Relaxed surfaces of LiWN2 (P63/mmc)

Miller indices refer to the conventional cell with roughly a = 2.9 Å, c = 10.3 Å. A slab's termination, or an adsorbate's site, needn't be the most stable one. Unless it was free, the lattice is the bulk crystal's, which may come from another functional.

A (0001) slab (4 Li, 8 N and 4 W atoms), relaxed in r2SCAN:
16
Lattice="2.9007 0 0 0 5.0242 0 0 0 25.2802" pbc="T T F"
Li 0 5.021 7.742
N 1.45 0.804 8.75
N 0 3.396 8.795
W 0 1.767 9.934
W 1.45 4.19 10.055
N 1.45 0.855 11.17
N 0 3.36 11.266
Li 0 0.008 12.642
Li 1.45 2.504 12.638
N 1.45 4.177 14.015
N 0 1.658 14.11
W 0 3.346 15.225
W 1.45 0.745 15.346
N 0 1.708 16.53
N 1.45 4.141 16.485
Li 1.45 2.515 17.539

A (0001) slab (2 Li, 4 N and 2 W atoms, net moment 0.4 μB), relaxed in r2SCAN with the first 4 atoms held:
8
Lattice="2.9007 0 0 -1.4504 2.5121 0 0 0 23.8675" pbc="T T F"
N 0 1.675 9.815
Li 0 0 11.227
N 1.45 0.837 12.64
W 0 1.675 13.862
N 0 1.675 7.441
W 1.45 0.837 8.514
N 1.45 0.837 15.163
Li 0 0 16.065

A (10-14) slab (24 Li, 48 N and 24 W atoms), relaxed in r2SCAN:
96
Lattice="5.8015 0 0 0 14.5625 0 0 0 25.0434" pbc="T T F"
N 1.532 1.704 7.028
N 4.433 1.862 7.31
N 1.535 7.104 7.278
W 0.087 0.731 7.702
W 2.978 0.733 7.704
N 0.066 13.363 7.778
N 2.999 13.363 7.78
Li 0.018 3.896 8.042
Li 3.053 3.894 8.044
N 4.436 8.097 8.186
Li 0.065 11.408 8.213
Li 3 11.409 8.211
N 4.436 5.441 8.284
N 1.536 5.055 8.47
W 0.092 6.86 8.497
W 2.978 6.859 8.498
W 1.533 13.547 9.33
W 4.433 13.552 9.347
N 0.1 0.567 9.597
N 2.965 0.568 9.597
N 1.532 11.455 9.568
N 4.433 11.481 9.578
N 1.535 7.246 9.875
Li 1.531 2.11 10.13
Li 4.436 2.089 10.107
Li 4.431 9.172 10.098
N 0.056 3.677 10.219
N 3.013 3.674 10.219
Li 1.533 9.369 10.161
N 4.436 7.083 10.323
W 1.535 5.202 10.419
W 4.436 5.157 10.383
W 0.08 11.8 11.068
W 2.985 11.795 11.063
N 1.532 13.243 11.329
N 4.433 13.255 11.335
N 0.078 9.73 11.465
N 2.986 9.73 11.456
Li 0.084 0.331 11.776
Li 2.983 0.334 11.778
Li 0.058 7.615 11.791
Li 3.007 7.602 11.791
N 0.122 5.458 11.864
N 2.948 5.453 11.871
N 1.535 1.979 12.095
N 4.434 1.966 12.093
W 0.082 3.424 12.318
W 2.986 3.423 12.309
W 1.531 10.091 12.909
W 4.435 10.09 12.899
N 0.083 11.548 13.124
N 2.982 11.535 13.122
N 1.569 8.061 13.346
Li 1.51 5.912 13.427
Li 4.459 5.9 13.426
N 4.395 8.056 13.353
Li 1.534 13.181 13.44
Li 4.433 13.183 13.441
N 1.531 3.784 13.762
N 4.439 3.784 13.752
N 0.084 0.259 13.883
N 2.985 0.271 13.889
W 4.437 1.714 14.149
W 1.532 1.719 14.154
W 2.982 8.312 14.798
W 0.081 8.357 14.834
N 0.081 6.431 14.894
N 1.504 9.84 14.998
N 4.461 9.838 14.998
Li 2.984 4.145 15.056
Li 0.086 4.342 15.119
Li 0.081 11.426 15.11
Li 2.986 11.404 15.087
N 2.982 6.268 15.342
N 0.084 2.033 15.639
N 2.985 2.059 15.649
N 1.552 12.947 15.62
N 4.417 12.947 15.62
W 0.084 14.525 15.87
W 2.984 14.529 15.887
W 1.539 6.655 16.719
W 4.425 6.655 16.72
N 2.981 8.459 16.747
N 0.081 8.073 16.933
Li 1.517 2.106 17.006
Li 4.452 2.106 17.004
N 0.081 5.417 17.031
Li 1.464 9.62 17.173
Li 4.499 9.618 17.175
N 1.518 0.151 17.437
N 4.451 0.151 17.439
W 1.539 12.781 17.513
W 4.43 12.783 17.515
N 2.982 6.41 17.939
N 0.084 11.652 17.907
N 2.985 11.81 18.19

A (10-13) slab (24 Li, 48 N and 24 W atoms, net moment 0.3 μB), relaxed in r2SCAN with the first 34 atoms held:
96
Lattice="5.8015 0 0 1.4504 12.9573 0 0 0 27.0009" pbc="T T F"
N 2.901 3.529 11.457
N 5.801 3.529 11.457
W 1.45 8.282 11.768
W 4.351 8.282 11.768
N 2.901 9.764 11.798
N 5.801 9.764 11.798
Li 1.45 11.4 11.938
Li 4.351 11.4 11.938
N 1.45 0.079 12.079
N 4.351 0.079 12.079
W 2.901 1.56 12.108
W 5.801 1.56 12.108
N 1.45 6.314 12.419
N 4.351 6.314 12.419
Li 1.45 4.191 12.96
Li 4.351 4.191 12.96
N 1.45 2.067 13.5
N 4.351 2.067 13.5
W 2.901 6.821 13.811
W 5.801 6.821 13.811
N 1.45 8.303 13.841
N 4.351 8.303 13.841
Li 2.901 9.939 13.982
Li 5.801 9.939 13.982
N 1.45 11.575 14.122
N 4.351 11.575 14.122
W 1.45 0.099 14.152
W 4.351 0.099 14.152
N 2.901 4.853 14.463
N 5.801 4.853 14.463
Li 2.901 2.73 15.003
Li 5.801 2.73 15.003
N 2.901 0.606 15.544
N 5.801 0.606 15.544
N 4.349 5.268 6.96
N 5.802 11.921 7.008
N 2.9 11.972 7.057
N 1.448 3.053 7.787
W 1.45 11.088 7.831
W 4.352 11.092 7.832
Li 2.848 1.585 7.909
Li 5.85 1.584 7.905
N 4.349 2.883 8.004
W 2.994 4.406 8.032
W 5.71 4.406 8.033
N 1.453 9.235 8.256
N 4.348 9.24 8.255
Li 4.35 7.169 8.985
N 1.449 5.185 9.077
Li 1.45 7.237 9.065
N 4.35 4.962 9.455
N 1.446 11.313 9.711
N 4.356 11.316 9.712
W 2.902 9.669 9.807
W 5.8 9.67 9.806
N 2.862 1.511 9.981
N 5.84 1.511 9.978
W 1.447 3.01 10.08
W 4.351 2.998 10.078
Li 2.901 12.904 10.107
Li 5.801 12.909 10.107
N 2.907 7.733 10.354
N 5.795 7.733 10.354
Li 2.931 5.657 11.008
Li 5.771 5.659 11.007
Li 4.345 8.58 15.786
W 1.451 5.373 15.878
W 4.353 5.401 15.933
N 2.906 6.86 15.898
N 5.802 6.856 15.904
Li 1.447 8.552 15.92
W 1.453 11.603 16.148
W 4.355 11.601 16.179
N 1.445 3.294 16.309
N 4.349 3.328 16.294
N 2.942 10.112 16.269
N 5.755 10.103 16.259
Li 1.439 1.129 16.689
Li 4.364 1.145 16.702
N 5.749 12.143 17.616
N 2.971 12.157 17.626
N 2.901 5.23 17.702
N 5.784 5.214 17.712
W 2.887 3.394 17.76
W 5.799 3.379 17.774
Li 2.764 7.195 17.878
Li 5.963 7.165 17.891
N 1.451 8.711 18.061
W 5.942 10.132 18.29
W 2.77 10.183 18.32
Li 2.946 0.29 18.678
N 4.334 2.493 18.669
N 1.452 2.601 18.753
Li 1.452 12.741 18.85
N 4.354 9.458 19.031
N 1.456 10.899 19.495

A (10-15) slab (14 Li, 28 N and 14 W atoms, net moment 0.9 μB), relaxed in r2SCAN with the first 21 atoms held:
56
Lattice="2.9007 0 0 1.4504 16.3971 0 0 0 25.4997" pbc="T T F"
N 1.45 1.089 11.144
W 2.901 11.035 11.272
N 2.901 4.584 11.401
Li 2.901 6.775 11.407
N 2.901 8.966 11.413
W 2.901 2.516 11.542
N 1.45 12.462 11.67
Li 2.901 14.012 12.214
N 1.45 15.561 12.758
W 1.45 9.111 12.887
N 1.45 2.66 13.016
Li 1.45 4.851 13.022
N 1.45 7.042 13.028
W 1.45 0.591 13.156
N 2.901 10.538 13.285
Li 1.45 12.087 13.829
N 2.901 13.637 14.373
W 2.901 7.186 14.502
N 2.901 0.736 14.631
Li 2.901 2.927 14.637
N 2.901 5.118 14.642
Li 2.901 4.035 7.525
N 1.45 15.66 7.462
N 1.45 5.283 7.847
N 2.901 8.272 8.002
N 2.901 12.801 8.069
W 2.901 14.682 8.104
Li 2.901 10.401 8.307
W 2.901 6.6 8.533
Li 1.45 1.715 9.239
N 2.901 3.071 9.397
N 1.45 10.821 9.743
W 1.45 12.809 9.71
W 1.45 4.466 9.986
N 1.45 6.584 9.966
Li 1.45 8.691 9.952
N 2.901 14.474 9.981
Li 1.45 15.93 10.821
W 1.45 15.092 14.774
N 1.45 8.615 14.969
Li 2.901 10.141 15.244
Li 1.45 1.08 16.108
N 1.45 3.189 16.072
W 1.45 5.253 16.086
N 1.45 11.64 16.058
W 2.901 13.314 16.323
N 2.901 15.291 16.304
N 2.901 6.599 16.6
Li 1.45 7.91 16.97
W 2.901 3.147 17.62
Li 1.45 15.721 17.748
W 1.45 11.421 17.93
N 2.901 1.407 17.998
N 1.45 13.298 17.974
N 1.45 4.325 18.19
N 2.901 10.439 18.551

A (10-12) slab (20 Li, 40 N and 20 W atoms), relaxed in r2SCAN:
80
Lattice="5.8015 0 0 0 11.6764 0 0 0 26.5382" pbc="T T F"
N 1.45 6.168 7.201
N 4.351 10.241 8.003
N 1.45 0.026 8.15
N 4.351 4.176 8.403
W 0.089 5.517 8.404
W 2.813 5.517 8.404
N 1.45 4.033 8.697
Li 3.057 2.631 8.839
Li 5.645 2.632 8.839
N 4.351 0.962 9.021
Li 4.351 8.505 8.986
W 3.033 11.199 9.011
W 5.668 11.202 9.012
Li 1.449 8.26 9.091
N 4.351 6.491 9.31
N 1.45 6.342 9.717
N 0.061 9.356 10.024
N 2.838 9.356 10.023
W 1.451 4.543 10.697
W 4.351 4.543 10.689
N 2.933 3.085 10.894
N 5.769 3.084 10.894
N 0.041 11.557 11.026
N 2.861 11.557 11.025
Li 4.351 1.506 11.069
Li 0.012 7.296 11.135
Li 2.888 7.296 11.135
Li 1.451 1.509 11.229
W 1.45 10.083 11.339
W 4.351 10.091 11.381
N 2.937 5.339 11.919
N 5.765 5.339 11.919
N 1.45 8.241 12.339
N 4.351 8.272 12.286
W 0.009 3.508 12.959
W 2.892 3.508 12.96
N 1.451 2.038 13.164
N 4.351 2.027 13.196
Li 2.901 0.433 13.269
Li 5.801 0.434 13.269
Li 1.45 6.272 13.269
Li 4.351 6.272 13.269
N 4.351 10.517 13.342
N 1.45 10.505 13.374
W 0.009 9.035 13.578
W 2.892 9.035 13.579
N 1.451 4.303 14.199
N 4.351 4.272 14.252
N 2.937 7.205 14.619
N 5.765 7.204 14.619
W 1.451 2.461 15.2
W 4.351 2.452 15.157
Li 1.45 11.035 15.309
Li 0.013 5.247 15.403
Li 2.889 5.247 15.404
N 0.04 0.987 15.513
N 2.86 0.986 15.513
Li 4.351 11.037 15.47
N 2.933 9.459 15.644
N 5.769 9.459 15.644
W 1.45 8.001 15.841
W 4.351 8.001 15.849
N 0.062 3.188 16.515
N 2.84 3.187 16.515
N 1.451 6.201 16.821
N 4.351 6.052 17.228
Li 1.451 4.284 17.448
W 3.034 1.341 17.526
W 5.669 1.345 17.528
N 4.351 11.581 17.517
Li 4.352 4.038 17.552
Li 3.058 9.911 17.7
Li 5.645 9.913 17.7
N 1.451 8.51 17.841
W 0.088 7.027 18.134
W 2.811 7.027 18.134
N 4.351 8.368 18.135
N 1.451 0.842 18.388
N 4.352 2.303 18.535
N 1.451 6.376 19.337

A (10-15) slab (28 Li, 56 N and 28 W atoms, net moment 0.9 μB), relaxed in r2SCAN with the first 42 atoms held:
112
Lattice="5.8015 0 0 1.4504 16.3971 0 0 0 25.4997" pbc="T T F"
N 1.45 1.089 11.144
N 4.351 1.089 11.144
W 2.901 11.035 11.272
W 5.801 11.035 11.272
N 2.901 4.584 11.401
N 5.801 4.584 11.401
Li 2.901 6.775 11.407
Li 5.801 6.775 11.407
N 2.901 8.966 11.413
N 5.801 8.966 11.413
W 2.901 2.516 11.542
W 5.801 2.516 11.542
N 1.45 12.462 11.67
N 4.351 12.462 11.67
Li 2.901 14.012 12.214
Li 5.801 14.012 12.214
N 1.45 15.561 12.758
N 4.351 15.561 12.758
W 1.45 9.111 12.887
W 4.351 9.111 12.887
N 1.45 2.66 13.016
N 4.351 2.66 13.016
Li 1.45 4.851 13.022
Li 4.351 4.851 13.022
N 1.45 7.042 13.028
N 4.351 7.042 13.028
W 1.45 0.591 13.156
W 4.351 0.591 13.156
N 2.901 10.538 13.285
N 5.801 10.538 13.285
Li 1.45 12.087 13.829
Li 4.351 12.087 13.829
N 2.901 13.637 14.373
N 5.801 13.637 14.373
W 2.901 7.186 14.502
W 5.801 7.186 14.502
N 2.901 0.736 14.631
N 5.801 0.736 14.631
Li 2.901 2.927 14.637
Li 5.801 2.927 14.637
N 2.901 5.118 14.642
N 5.801 5.118 14.642
N 1.45 15.699 7.497
N 4.351 15.699 7.496
Li 2.963 3.883 7.584
Li 5.866 3.882 7.584
N 1.459 7.778 7.806
N 4.359 7.772 7.796
N 1.51 5.094 7.923
N 4.411 5.088 7.926
N 2.9 12.803 8.108
N 5.801 12.803 8.108
W 2.9 14.711 8.121
W 5.801 14.711 8.121
Li 2.899 10.768 8.35
Li 5.801 10.768 8.35
W 2.793 6.617 8.391
W 5.694 6.616 8.391
Li 1.464 1.707 9.247
Li 4.365 1.707 9.246
N 2.916 3.048 9.438
N 5.817 3.048 9.438
W 1.45 12.889 9.706
W 4.35 12.889 9.706
N 1.449 10.838 9.755
N 4.35 10.838 9.755
N 1.416 6.526 9.95
N 4.317 6.527 9.947
W 1.457 4.487 9.978
W 4.357 4.486 9.977
Li 1.445 8.689 10.003
Li 4.346 8.691 10.005
N 2.9 14.489 10.015
N 5.801 14.489 10.015
Li 1.452 15.923 10.82
Li 4.352 15.923 10.82
W 1.445 15.079 14.774
W 4.346 15.079 14.774
N 1.456 8.597 14.976
N 4.357 8.597 14.975
Li 2.903 10.129 15.228
Li 5.804 10.13 15.228
N 1.446 11.602 15.988
N 4.348 11.602 15.988
W 1.498 5.289 16.083
W 4.399 5.289 16.082
Li 1.329 0.868 16.335
Li 4.23 0.868 16.334
W 2.895 13.266 16.307
W 5.795 13.266 16.306
N 2.889 15.224 16.305
N 5.789 15.223 16.305
N 2.904 6.602 16.644
N 5.805 6.602 16.644
N 1.108 3.755 17.021
N 4.009 3.755 17.02
Li 1.451 7.965 16.995
Li 4.351 7.965 16.995
N 2.749 1.126 17.781
N 5.649 1.126 17.781
W 1.446 11.317 17.843
W 4.347 11.317 17.843
Li 1.421 15.537 17.77
Li 4.321 15.537 17.77
N 1.441 13.196 17.957
N 4.341 13.195 17.957
W 2.704 2.768 18.401
W 5.605 2.768 18.401
N 2.897 10.272 18.372
N 5.797 10.273 18.375
N 1.221 2.91 19.563
N 4.122 2.911 19.563

A (10-15) slab (28 Li, 56 N and 28 W atoms), relaxed in r2SCAN:
112
Lattice="5.8015 0 0 1.4504 16.3971 0 0 0 26.0437" pbc="T T F"
N 1.442 15.312 7.201
N 4.343 15.309 7.199
Li 5.831 4.197 7.389
N 1.446 5.435 7.89
N 4.42 5.446 7.888
N 2.74 8.297 8.011
W 2.892 14.431 7.952
W 5.793 14.432 7.952
N 5.65 8.402 8.128
N 2.891 12.563 8.077
N 5.792 12.562 8.078
Li 2.881 10.358 8.335
Li 5.782 10.415 8.356
W 2.907 6.613 8.49
W 5.814 6.721 8.589
Li 1.478 1.848 9.065
Li 4.354 1.847 9.063
N 5.818 3.193 9.29
N 2.917 3.159 9.366
W 1.442 12.699 9.74
W 4.341 12.7 9.74
N 1.441 10.729 9.846
N 4.335 10.73 9.847
N 2.894 14.39 9.843
N 5.794 14.389 9.843
W 4.343 4.527 9.949
W 1.49 4.53 9.955
N 1.445 6.614 10.048
N 4.324 6.608 10.043
Li 1.463 8.666 10.107
Li 4.35 8.663 10.101
Li 1.457 15.896 10.657
Li 4.358 15.9 10.658
N 1.457 1.074 10.921
N 4.368 1.074 10.921
N 5.806 4.625 11.331
W 2.912 2.518 11.408
W 5.812 2.51 11.397
N 2.907 4.612 11.392
W 2.892 10.982 11.368
W 5.792 10.981 11.366
Li 2.892 6.83 11.607
Li 5.788 6.829 11.626
N 2.892 8.936 11.588
N 5.793 8.937 11.588
N 1.442 12.463 11.687
N 4.342 12.464 11.687
Li 2.902 14.005 12.235
Li 5.804 14.004 12.236
N 1.459 15.52 12.631
N 4.359 15.522 12.629
N 1.45 2.642 12.848
N 4.373 2.643 12.849
W 1.46 0.565 13
W 4.361 0.565 12.999
Li 1.466 4.851 13.022
Li 4.336 4.851 13.021
W 1.44 9.137 13.044
W 4.342 9.138 13.044
N 1.429 7.06 13.195
N 4.352 7.06 13.195
N 2.892 10.577 13.414
N 5.793 10.579 13.412
Li 1.448 12.095 13.807
Li 4.35 12.094 13.809
Li 2.91 2.872 14.437
Li 5.815 2.873 14.418
N 2.91 13.636 14.357
N 5.81 13.636 14.357
N 2.909 0.767 14.455
N 5.81 0.765 14.456
W 2.889 7.184 14.635
W 5.791 7.192 14.647
N 2.895 5.09 14.652
N 5.797 5.077 14.713
W 1.46 15.118 14.677
W 4.36 15.117 14.676
N 1.434 8.628 15.123
N 4.344 8.628 15.122
Li 2.894 10.199 15.386
Li 5.794 10.203 15.387
Li 1.451 1.039 15.942
Li 4.339 1.036 15.936
N 1.477 3.094 16
N 4.357 3.088 15.995
W 1.458 5.175 16.095
W 4.311 5.172 16.088
N 1.458 11.71 16.2
N 4.358 11.71 16.201
N 2.917 15.369 16.196
N 5.811 15.37 16.197
W 2.911 13.399 16.304
W 5.81 13.4 16.304
N 2.884 6.543 16.678
N 5.785 6.509 16.754
Li 1.447 7.855 16.98
Li 4.324 7.854 16.979
W 5.789 2.981 17.455
W 2.895 3.089 17.553
Li 1.47 15.684 17.687
Li 4.371 15.741 17.708
N 0.152 1.3 17.915
N 3.061 1.405 18.033
N 1.46 13.537 17.965
N 4.361 13.537 17.967
W 1.459 11.668 18.091
W 4.36 11.668 18.091
N 1.382 4.256 18.156
N 4.355 4.267 18.154
Li 5.772 5.505 18.655
N 2.909 10.79 18.845
N 5.81 10.787 18.843

A (10-15) slab (28 Li, 56 N and 28 W atoms), relaxed in r2SCAN:
112
Lattice="5.8015 0 0 1.4504 16.3971 0 0 0 26.0437" pbc="T T F"
Li 1.45 5.109 6.801
N 1.45 7.238 7.244
N 1.45 15.717 7.596
N 4.35 15.724 7.615
N 4.351 7.889 7.792
N 2.932 4.971 8.135
N 5.77 4.971 8.135
N 2.903 12.774 8.127
N 5.798 12.775 8.127
W 2.899 14.692 8.167
W 5.802 14.692 8.168
W 2.888 6.8 8.432
W 5.813 6.8 8.433
Li 2.926 10.787 8.383
Li 5.775 10.787 8.383
Li 1.452 1.573 9.072
Li 4.351 1.573 9.062
N 2.892 2.894 9.405
N 5.811 2.893 9.405
W 1.451 4.356 9.718
W 4.351 4.351 9.659
W 1.45 12.848 9.719
W 4.351 12.855 9.729
N 1.45 6.743 9.835
N 1.45 10.774 9.769
N 4.351 10.796 9.788
N 4.351 6.482 9.905
Li 4.351 8.717 10.133
N 2.897 14.439 10.051
N 5.804 14.439 10.051
Li 1.45 8.761 10.245
Li 1.453 15.91 10.791
Li 4.349 15.913 10.79
N 1.451 1.057 11.046
N 4.351 1.059 11.043
N 2.871 4.583 11.176
N 5.831 4.583 11.175
W 2.903 10.995 11.305
W 5.798 10.995 11.305
W 2.905 2.528 11.453
W 5.798 2.528 11.453
Li 2.915 6.723 11.502
Li 5.786 6.723 11.502
N 2.91 8.917 11.479
N 5.792 8.918 11.479
N 1.45 12.421 11.675
N 4.351 12.432 11.687
Li 2.903 13.997 12.26
Li 5.8 14 12.259
N 1.449 15.56 12.731
N 4.352 15.561 12.731
N 1.451 2.699 12.913
N 4.351 2.701 12.913
Li 4.351 4.849 13.022
Li 1.451 4.853 13.022
W 1.45 9.09 12.962
W 4.351 9.084 12.959
W 1.451 0.618 13.084
W 4.351 0.612 13.081
N 1.45 7.002 13.131
N 4.351 7.003 13.131
N 2.899 10.538 13.313
N 5.802 10.539 13.313
Li 1.452 12.1 13.784
Li 4.349 12.103 13.784
N 2.901 13.667 14.356
N 5.802 13.678 14.369
Li 2.886 2.979 14.542
Li 5.816 2.979 14.542
N 2.891 0.785 14.564
N 5.811 0.785 14.564
W 2.897 7.174 14.59
W 5.805 7.174 14.59
W 1.454 15.104 14.739
W 4.348 15.104 14.739
N 2.931 5.119 14.868
N 5.771 5.119 14.868
N 1.45 8.643 15.001
N 4.351 8.645 14.997
Li 2.903 10.186 15.254
Li 5.799 10.189 15.253
Li 4.351 0.941 15.799
Li 1.451 0.985 15.911
N 1.448 11.66 15.993
N 4.354 11.66 15.993
N 1.451 3.22 16.138
N 4.351 2.959 16.208
W 4.351 5.346 16.326
W 2.901 13.244 16.315
W 5.802 13.251 16.325
N 2.901 15.303 16.256
N 5.802 15.325 16.275
W 1.45 5.351 16.385
N 2.909 6.809 16.638
N 5.792 6.809 16.639
Li 1.451 8.129 16.982
Li 4.35 8.129 16.972
W 2.913 2.902 17.611
W 5.79 2.903 17.611
Li 1.477 15.312 17.661
Li 4.326 15.312 17.661
N 2.869 4.731 17.909
N 5.833 4.731 17.908
W 1.45 11.407 17.876
W 4.353 11.408 17.876
N 1.454 13.325 17.917
N 4.349 13.325 17.917
N 1.45 1.813 18.252
N 2.902 10.375 18.429
N 5.802 10.383 18.448
N 4.352 2.464 18.8
Li 4.351 4.593 19.243
